Computed properties of ScH2Cl (P6/mmm)

This crystal was modelled from YH2Cl (P6/mmm; itself a randomly generated crystal) by replacing Y by Sc.

How was it computed?
PBE: plane-wave DFT (VASP), gave the structure
PET-OMAD-S: machine-learned potential, relaxed for itself

Computing times, on virtual CPUs of a shared server
Method | k-points | One run
PBE (VASP) | 12×12×7 | not given
r2SCAN (GPAW) | 12×12×7 | 1.7 min on 2 CPUs
PET-OMAD-S | n/a | under 1 s on 1 CPU
One run is the wall time to compute the 4-atom cell from scratch, at fixed geometry with those k-points, plus any analysis of its bands, orbitals and charges, which differs between methods.

The density of states is a broadened average over interpolated bands, and can be 20% or more from the value at the Fermi level itself.

Where are the atoms?
data_ScH2Cl
_symmetry_space_group_name_H-M 'P6/mmm'
_symmetry_Int_Tables_number 191
_cell_length_a 3.567
_cell_length_b 3.567
_cell_length_c 4.951
_cell_angle_alpha 90
_cell_angle_beta 90
_cell_angle_gamma 120
loop_
_atom_site_label
_atom_site_fract_x
_atom_site_fract_y
_atom_site_fract_z
H1 0.3333 0.6667 0.5
Cl1 0 0 0
Sc1 0 0 0.5

What does the calculation predict?
Property | Method and value
Formation energy (eV/atom) | PBE gives −0.958, PET-OMAD-S gives −1.040
Volume per atom (Å³) | PBE gives 13.64, PET-OMAD-S gives 13.06
Bulk modulus (GPa) | PBE gives 66, PET-OMAD-S gives 74
Density of states at E_F (states/eV per atom) | PBE gives 0.08
Shear modulus (GPa) | PBE gives 34, PET-OMAD-S gives 30
Highest phonon at Γ (cm⁻¹) | PBE gives 1309, PET-OMAD-S gives 1346

It has no band gap in PBE, and the states at the Fermi level are mainly Sc d.

What is known of its stability?
At 0 K, PBE finds no imaginary vibration at the zone centre, though PET-OMAD-S finds a vibration that is very soft or unstable.